Relaxed structures: amorphous Si45As25Se30

A learned potential made each cell by melting and quenching, and DFT then relaxed it at 0 K.

A cell of the glass, with its volume free (As24Se29Si44), relaxed in r2SCAN+rVV10:
97
Lattice="13.5561 0 0 0 13.5561 0 0 0 13.5561" pbc="T T T"
Si 2.262 4.958 0.296
Se 1.84 1.072 0.486
Si 9.236 0.976 0.575
Si 11.305 7.043 0.613
Si 9.091 6.338 0.909
Si 8.666 9.437 0.874
Si 11.018 9.41 0.903
Se 11.399 0.378 1.055
As 4.412 5.575 1.123
As 0.96 10.529 1.052
As 1.011 8.068 1.304
Se 8.036 11.53 1.411
Si 9.059 4.14 1.645
As 0.96 4.564 2.249
Si 12.98 6.409 2.177
Se 8.157 7.798 2.425
Se 7.9 0.958 2.484
Se 11.057 3.527 2.608
As 4.45 9.234 2.564
Si 5.029 3.869 2.721
Si 7.339 3.159 2.884
Se 11.193 10.1 3.103
Si 2.465 8.07 3.225
Si 13.417 10.619 3.156
Se 3.767 2.016 3.351
As 4.064 11.529 3.613
Si 2.272 5.791 3.896
Se 0.306 12.639 4.118
As 12.219 6.813 4.428
As 4.489 5.242 4.641
Si 11.271 4.571 4.66
As 1.024 9.224 4.708
Si 5.272 9.809 4.695
Se 7.455 10.518 4.665
Si 2.072 11.331 4.886
Si 7.863 3.019 5.167
Si 4.135 3.024 5.402
Si 0.499 5.653 5.473
Se 9.283 7.47 5.505
Se 13.111 3.543 5.57
As 9.76 1.672 5.803
As 9.557 4.159 6.305
As 6.067 2.11 6.416
As 4.413 8.843 6.694
Se 2.439 2.547 6.876
As 7.874 10.671 7.031
Se 2.262 11.858 7.099
As 4.549 12.595 7.191
Si 8.091 8.312 7.275
As 6.045 7.069 7.364
As 12.224 8.837 7.36
Se 1.314 6.323 7.513
Si 10.25 7.579 7.596
Se 11.567 12.455 7.679
Se 8.601 0.75 7.766
Si 5.626 10.547 7.79
As 5.668 3.575 8.351
Se 11.212 5.707 8.557
Si 3.671 2.278 8.82
Si 13.063 7.083 8.759
Si 11.976 10.587 8.87
Si 10.267 0.017 9.219
Si 4.308 0.101 9.316
As 1.08 0.774 9.588
Si 6.04 7.612 9.686
Se 0.484 10.665 9.867
As 6.553 0.127 10.047
Se 11.164 1.953 9.995
Se 5.981 9.946 9.978
As 7.091 2.589 10.086
Se 2.801 5.426 10.229
Se 7.97 6.428 10.307
As 10.411 9.939 10.529
As 2.621 12.937 10.817
Si 3.313 3.256 10.889
Si 13.006 1.156 11.175
Si 4.442 6.718 11.183
Si 13.304 7.339 11.207
Si 12.684 9.583 11.349
Si 10.115 12.214 11.274
Si 5.507 3.278 11.746
Se 11.436 6.252 12.021
Se 3.282 8.45 12.156
Se 13.134 3.202 12.323
Si 6.301 13.325 12.375
Si 7.64 6.678 12.594
Si 11.978 12.979 12.568
Si 1.795 2.957 12.677
Si 5.67 5.412 12.683
Si 1.607 6.978 12.737
Se 7.288 8.952 12.711
Si 3.603 0.339 12.776
Si 8.439 12.671 12.946
Se 9.116 3.07 13.163
Si 12.562 10.774 13.294
Se 4.725 11.927 13.295
As 5.467 1.691 13.471

A cell of the glass, with its volume free (As26Se31Si46), relaxed in r2SCAN+rVV10:
103
Lattice="13.8175 0 0 0 13.8175 0 0 0 13.8175" pbc="T T T"
Si 0.308 3.598 0.07
Si 5.83 12.282 0.247
Si 12.194 1.228 0.575
Si 7.121 10.38 0.578
Se 9.697 5.197 0.832
Si 13.345 10.161 0.834
As 10.612 11.568 0.921
Si 6.669 1.545 0.967
Se 0.132 5.678 0.967
Se 2.472 0.898 1.093
Si 9.048 3.066 1.228
As 1.498 8.83 1.341
Se 5.209 7.342 1.54
As 0.421 1.92 1.764
Si 2.692 10.838 1.79
Si 10.475 1.556 2.189
As 5.871 13.539 2.273
Se 7.161 3.188 2.509
Si 9.807 13.13 2.47
As 7.946 9.925 2.764
Si 5.787 8.921 3.09
Si 13.145 10.997 3.079
Se 1.313 12.203 3.105
Se 4.484 10.764 3.29
Si 7.749 12.324 3.253
Se 12.52 4.044 3.645
Se 2.275 5.558 3.849
Se 12.376 7.309 3.754
Si 11.396 12.445 4.072
Si 11.139 2.331 4.279
Se 8.685 5.501 4.493
Si 13.457 9.168 4.559
As 2.007 9.201 4.818
Se 12.255 0.514 5.184
As 5.423 7.734 5.178
Si 12.771 5.679 5.325
Si 3.053 7.131 5.316
Se 4.407 3.115 5.58
Si 9.629 3.672 5.635
Se 7.93 12.568 5.557
Si 1.196 5.012 5.82
Si 9.996 11.546 5.833
As 9.964 9.157 5.958
As 0.743 2.689 6.15
Si 7.086 6.097 6.053
As 7.902 2.258 6.515
Si 12.26 9.436 6.506
Si 6.214 3.972 6.712
Se 0.746 12.262 6.7
Si 5.98 9.432 6.88
Si 1.997 10.304 6.917
As 11.156 4.902 7.039
Se 4.189 10.972 7.068
Se 2.564 6.105 7.324
Si 3.973 2.252 7.668
Si 12.884 3.394 7.687
As 13.202 7.706 7.763
Si 12.731 11.314 7.795
Se 10.746 12.478 7.82
Se 5.273 0.372 7.933
As 1.76 1.673 8.159
As 7.863 6.715 8.201
Si 9.354 8.646 8.228
As 5.636 7.707 8.594
Se 12.165 1.595 8.844
Se 8.565 2.022 8.839
As 1.188 9.06 8.846
Se 5.313 3.812 8.939
Si 11.39 7.895 9.32
Si 6.403 1.677 9.442
As 13.8 4.735 9.441
As 8.272 10.446 9.428
Si 11.483 5.57 9.62
As 13.681 10.866 9.917
As 0.231 2.392 10.246
Si 6.457 9.054 10.308
Se 4.599 10.4 10.503
Se 9.777 4.856 10.939
Si 11.938 9.529 10.948
Se 3.42 0.543 11.04
Si 9.974 10.884 11.124
Se 10.799 13.104 11.219
As 0.831 7.29 11.281
Si 5.697 0.87 11.547
As 3.048 6.553 11.881
Se 6.815 7.498 11.966
As 6.955 12.852 12.112
Se 2.015 3.661 12.367
As 12.263 2.869 12.644
Si 3.927 9.884 12.605
Si 11.114 4.931 12.84
Si 3.181 1.81 12.949
Si 12.931 6.496 12.888
Si 2.185 8.422 12.879
As 5.374 2.626 13.119
Si 12.103 8.676 13.195
Se 0.084 11.93 13.235
Si 9.148 10.467 13.273
Si 11.831 12.948 13.298
Se 8.52 1.567 13.363
Si 5.732 8.714 13.573
Se 9.901 8.318 13.659
As 3.505 11.934 13.668

A cell of the glass, with its volume free (As24Se29Si44), relaxed in r2SCAN+rVV10:
97
Lattice="13.445 0 0 0 13.445 0 0 0 13.445" pbc="T T T"
As 9.07 7.472 0.218
Si 1.427 10.155 0.244
As 1.735 12.54 0.159
As 10.764 0.458 0.34
Si 6.821 6.775 0.287
Se 0.793 2.264 0.762
As 12.014 5.51 0.776
Si 5.424 13.253 0.948
Si 6.473 4.585 1.139
Si 8.616 3.847 1.416
Si 4.543 9.641 1.398
Si 12.546 1.065 1.796
Si 9.144 1.513 1.766
Se 10.247 10.537 1.791
Si 3.245 12.882 1.958
Se 1.316 7.316 2.113
Si 5.814 7.822 2.118
As 7.422 13.201 2.323
Se 3.416 4.579 2.63
Si 9.142 7.326 2.594
As 0.921 9.694 2.6
Si 3.158 10.74 2.94
Si 11.388 4.686 3.001
Si 5.432 5.574 3.014
As 11.151 8.667 3.049
Se 13.069 12.606 3.053
Si 8.511 10.85 3.251
As 2.692 1.271 3.384
Si 11.753 2.413 3.474
As 9.097 5.026 3.459
As 6.219 1.517 3.562
As 7.422 8.615 3.649
Si 2.074 6.001 3.804
Se 9.789 1.365 3.981
Si 0.997 0.195 4.632
Si 4.447 0.437 4.72
Se 12.173 5.726 4.924
Si 0.674 4.479 4.976
Si 3.812 11.605 5.019
As 3.534 7.357 5.123
Si 13.273 2.211 5.23
Si 10.594 9.634 5.171
Si 5.874 4.882 5.284
As 9.173 11.314 5.467
Si 6.54 2.604 5.714
Se 5.674 10.503 5.8
As 0.618 9.946 6.01
Se 7.405 6.242 6.372
As 1.879 12.096 6.394
Si 3.983 5.501 6.578
Se 4.777 1.494 6.74
Si 2.137 8.232 6.787
Se 11.792 2.12 7.003
Se 8.39 2.699 7.042
Si 1.83 4.625 6.964
Se 11.057 8.345 6.965
Si 7.635 4.673 8.039
As 0.889 6.55 7.979
Si 12.681 9.707 7.962
Si 5.395 10.166 8.013
As 1.804 2.605 8.249
Se 12.026 11.841 8.347
Se 3.445 9.077 8.512
As 4.715 6.312 8.712
Se 7.293 9.144 8.775
Si 12.992 2.646 8.899
As 5.654 4.017 9.182
Se 9.154 5.758 9.346
Se 5.403 12.057 9.305
Se 12.258 4.632 9.706
Si 2.513 6.015 9.727
Se 8.947 12.503 9.839
As 12.869 8.476 10.143
Si 7.25 11.003 10.127
Si 10.801 11.212 10.195
As 2.503 3.725 10.344
Se 10.456 8.979 10.361
Se 1.918 11.409 10.362
Se 12.748 1.021 10.55
Se 9.26 2.328 11.112
Si 8.811 4.564 11.301
Si 0.554 4.667 11.276
Se 3.845 0.859 11.354
Si 6.419 4.694 11.356
Se 5.916 6.931 11.645
Si 0.284 10.274 11.588
As 1.597 6.671 11.782
Si 3.376 12.14 12.001
Si 11.337 2.075 12.079
Se 11.95 11.593 12.157
Se 7.238 10.438 12.356
As 5.913 1.303 12.561
As 5.026 3.597 12.986
Si 12.821 3.643 13.023
Se 3.199 8.821 13.137
Si 5.272 11.227 13.229
Si 9.787 5.252 13.353

A cell of the glass, with its volume free (As26Se31Si46), relaxed in r2SCAN+rVV10:
103
Lattice="14.0376 0 0 0 14.0376 0 0 0 14.0376" pbc="T T T"
Se 5.135 5.35 0.528
Si 13.466 7.237 0.806
Si 6.836 2.008 0.857
Si 10.44 2.037 1.147
Se 1.338 5.989 1.071
Si 9.245 11.691 1.077
Se 13.658 9.429 1.409
As 5.575 0.104 1.622
As 13.971 2.456 1.57
Se 9.642 4.032 1.848
As 8.655 9.423 1.81
As 6.217 10.083 1.803
Si 7.131 12.293 1.873
As 11.277 12.288 2.16
Si 13.953 4.747 2.374
Se 12.172 6.185 2.392
Si 7.697 3.226 2.719
Si 11.116 0.569 2.851
As 13.242 1.218 3.538
Se 6.929 5.242 3.56
Si 6.155 0.088 3.962
Se 7.487 12.269 4.172
Se 0.731 4.381 4.492
Si 7.769 1.752 4.592
As 0.393 8.267 4.64
Se 3.96 13.74 4.56
As 10.737 4.405 4.845
As 9.858 0.586 4.94
Se 3.876 6.828 5.067
As 10.595 7.674 5.123
Si 8.376 4.869 5.322
Se 13.782 11.722 5.306
Si 14.015 6.181 5.671
Se 3.51 10.366 5.671
Si 2.416 8.397 5.935
Se 3.824 3.222 6.046
Si 10.848 2.436 6.162
Se 8.411 7.025 6.239
Si 13.298 9.649 6.242
Si 7.491 3.099 6.542
As 11.743 5.98 6.491
As 10.907 9.631 6.559
As 13.137 2.237 6.796
Si 3.42 5.36 6.758
Si 3.793 13.422 6.848
As 1.765 0.538 7.141
Se 7.169 10.237 7.101
Si 0.185 12.811 7.28
As 5.835 0.326 7.459
Si 5.443 2.696 7.604
As 12.276 0.054 7.723
As 1.236 5.77 7.701
Si 3.367 11.27 7.79
Si 9.295 2.625 7.911
As 2.122 7.97 8.229
Se 9.332 12.872 8.234
Se 5.048 5.884 8.354
Si 0.16 9.286 8.396
Si 9.233 6.599 8.463
Si 6.014 8.81 8.504
Si 10.795 8.415 8.653
Si 1.167 11.345 8.764
Si 8.062 11.124 9.047
As 13.289 3.306 9.21
As 1.79 3.164 9.253
Se 9.79 4.49 9.263
Si 1.936 0.844 9.528
Si 9.118 0.795 9.46
Si 5.122 3.913 9.649
As 4.35 10.044 9.648
Si 5.649 13.731 9.676
Si 12.691 1.076 9.816
Si 7.59 7.682 9.818
As 12.816 7.929 9.799
Si 9.206 9.413 10.084
Si 6.119 11.539 10.239
Se 12.197 11.53 10.514
Se 3.589 13.696 10.626
Si 0.322 12.046 10.817
Se 7.28 0.8 10.865
Se 10.73 1.192 11.041
Si 3.186 3.825 11.027
As 0.386 0.342 11.223
As 6.918 3.99 11.276
Se 2.875 6.043 11.525
Si 6.873 6.345 11.629
Si 12.22 9.04 11.918
Si 9.997 9.762 12.229
Se 6.305 11.766 12.538
Se 1.339 10.995 12.58
Si 4.791 6.611 12.675
Se 3.607 2.466 12.831
As 9.878 12.054 12.838
Se 12.498 6.861 12.856
Se 4.198 8.752 13.096
Se 8.588 6.415 13.16
Si 5.622 3.456 13.332
Si 13.295 10.476 13.436
Si 6.261 9.678 13.512
Si 8.42 8.676 13.564
As 12.128 12.564 13.809
Se 8.739 1.144 13.894
Se 12.264 2.513 13.895

A cell of the glass, with its volume free (As24Se29Si44), relaxed in r2SCAN+rVV10:
97
Lattice="13.5357 0 0 0 13.5357 0 0 0 13.5357" pbc="T T T"
Si 10.246 4.746 0.05
Se 10.132 6.995 0.425
As 0.99 4.28 0.522
As 8.242 3.52 0.716
Si 8.513 10.318 0.715
Si 2.203 6.341 0.941
As 4.891 9.424 0.942
Si 3.36 12.893 0.963
Se 4.323 5.582 1.226
Si 12.243 4.237 1.429
As 6.509 13.237 1.378
Si 9.49 1.632 1.468
Si 1.655 11.375 1.527
Si 2.275 2.467 1.592
Si 6.549 10.895 1.832
Si 12.31 9.683 1.878
As 4.635 2.562 2.233
As 11.487 2.24 2.54
Si 3.088 9.752 2.461
Si 9.559 7.396 2.575
As 10.017 9.742 2.606
Se 13.191 11.693 2.661
As 8.614 13.362 2.721
As 4.598 0.154 2.86
Se 7.321 7.1 2.879
As 2.15 7.606 2.92
Se 1.153 1.297 3.213
Si 13.36 7.96 3.172
Si 12.564 5.754 3.258
Si 10.186 3.684 4.003
Si 6.285 10.522 4.091
As 10.486 6.038 4.31
Se 7.937 3.298 4.411
As 3.961 10.716 4.515
Si 8.201 1.036 4.73
Si 7.088 8.43 4.753
Se 2.41 4.544 4.926
Si 1.723 2.358 5.18
Si 0.311 5.527 5.27
As 0.544 7.968 5.511
As 10.965 12.089 5.505
Si 11.234 2.7 5.823
Se 5.425 7.271 5.797
Se 9.118 8.696 5.936
Si 7.056 11.677 5.929
Si 10.084 0.691 6.037
Se 1.087 12.047 6.05
Se 6.511 0.342 6.074
Se 3.511 1.366 6.194
As 3.976 9.098 6.403
Si 13.397 2.426 6.552
Si 9.133 10.937 6.681
As 12.293 7.988 7.238
Si 12.601 12.244 7.258
Si 5.622 10.545 7.416
Si 2.657 13.111 7.381
As 10.818 4.299 7.538
As 13.325 4.626 7.495
Se 9.577 0.577 8.272
Si 13.261 0.798 8.297
Si 12.344 10.177 8.378
Se 4.367 12.104 8.586
Se 7.438 3.752 8.809
Se 6.934 9.216 8.775
Se 2.556 6.923 8.86
Si 0.442 7.827 8.951
Si 10.603 2.475 9.068
Si 8.783 10.666 9.07
Se 1.699 0.277 9.3
Se 3.764 3.556 9.32
Se 0.79 10.002 9.483
As 10.703 9.572 9.989
Se 12.476 1.888 10.168
Si 5.773 3.483 10.333
Si 8.999 3.33 10.451
Se 13.055 6.515 10.586
As 7.874 12.237 10.698
Si 1.759 6.223 10.899
Se 10.113 5.134 11.317
As 2.358 3.978 11.357
Si 6.24 10.52 11.45
As 5.988 1.4 11.612
Se 2.794 10.929 11.602
Se 6.033 5.327 11.662
Si 11.385 10.845 11.96
Se 12.995 12.508 12.016
Si 8.091 2.192 12.287
Se 2.368 7.652 12.608
Se 7.735 8.977 12.553
Si 9.284 11.8 12.564
Si 4.271 4.454 12.771
Se 9.849 0.648 12.861
Si 0.892 10.899 12.906
As 12.74 9.166 13.096
Si 4.544 11.335 13.083
As 2.471 1.094 13.168
Si 4.579 2.233 13.374

A cell of the glass, with its volume free (As26Se31Si46), relaxed in r2SCAN+rVV10:
103
Lattice="13.8349 0 0 0 13.8349 0 0 0 13.8349" pbc="T T T"
Se 7.28 7.03 0.049
Se 3.698 4.919 0.365
Si 0.918 10.781 0.588
Se 10.614 6.424 0.99
As 1.936 8.709 1.045
As 10.777 10.134 1.109
Si 10.184 4.217 1.34
Si 4.181 9.387 1.281
As 7.702 12.428 1.447
Si 8.33 0.882 1.516
Si 2.227 12.479 1.484
Si 12.743 7.047 1.613
As 4.492 1.054 1.677
As 6.543 2.436 1.692
Se 11.946 2.845 1.903
Si 12.877 10.822 1.925
Se 5.28 7.77 2.521
Si 4.017 11.344 2.513
As 0.799 0.21 2.634
Si 5.639 13.001 2.619
Si 9.423 11.286 2.717
As 12.042 8.896 2.927
Se 8.639 4.357 3.076
Se 13.738 5.789 3.276
Si 13.021 12.487 3.531
As 9.548 1.17 3.706
Se 8.216 9.618 3.742
Si 12.361 4.046 3.84
Se 3.413 5.111 4.04
Si 10.68 12.877 3.958
Si 3.931 7.328 4.33
As 4.089 1.592 4.535
Se 2.121 8.693 4.532
Si 2.107 0.345 4.616
Si 3.545 10.504 4.622
Si 10.2 4.653 4.75
As 5.602 13.582 4.96
Se 10.403 6.899 5.139
Si 7.773 0.659 5.311
Si 13.817 3.377 5.613
As 13.751 11.404 5.57
Si 2.184 12.093 5.611
Si 1.986 4.669 5.791
Si 7.577 10.351 5.825
Si 0.564 1.18 6.136
Se 5.335 7.519 6.136
Si 5.272 9.84 6.125
As 10.63 12.39 6.299
As 11.015 9.918 6.352
Si 8.23 12.53 6.471
Si 9.36 3.678 6.783
Si 12.917 13.274 6.842
As 7.487 2.209 7.14
Se 1.579 6.507 7.095
Se 3.281 3.412 7.322
As 12.593 4.501 7.341
Si 9.703 7.201 7.287
As 8.875 9.399 7.608
Se 11.134 2.603 7.757
Si 2.916 12.058 7.817
Si 1.983 1.559 7.965
Se 8.515 5.416 8.05
Se 4.489 10.425 8.226
Se 3.798 0.236 8.488
Si 12.044 9.65 8.522
Se 7.478 12.633 8.609
Si 2.088 5.049 8.855
As 8.713 0.813 9.006
Se 11.293 7.495 8.95
As 0.523 9.264 9.033
Si 13.069 12.794 9.137
Si 1.203 11.519 9.29
As 13.705 4.382 9.539
Se 11.263 11.473 9.757
Si 0.758 2.219 9.858
Se 5.882 3.996 9.889
Se 6.41 7.728 10.293
Se 12.914 0.786 10.528
As 2.833 6.354 10.787
Si 5.206 5.898 10.999
Si 7.667 1.002 11.329
Se 2.203 11.95 11.297
As 2.582 2.414 11.416
Si 0.242 9.204 11.464
As 5.762 2.371 11.716
Se 6.565 12.865 11.792
Se 12.2 8.028 12.132
Se 8.712 9.844 12.135
Si 2.306 4.605 12.337
As 0.069 11.432 12.324
Si 6.775 8.65 12.382
Si 1.94 7.983 12.613
As 10.48 13.049 12.8
Si 8.416 12.022 12.854
As 9.4 3.576 13.003
Se 5.001 9.93 13.022
Se 0.139 4.598 13.068
Si 9.23 1.175 13.155
Si 5.749 5.439 13.235
Si 13.82 6.896 13.343
Se 1.682 1.406 13.385
Si 7.001 3.474 13.421
As 3.457 13.618 13.585
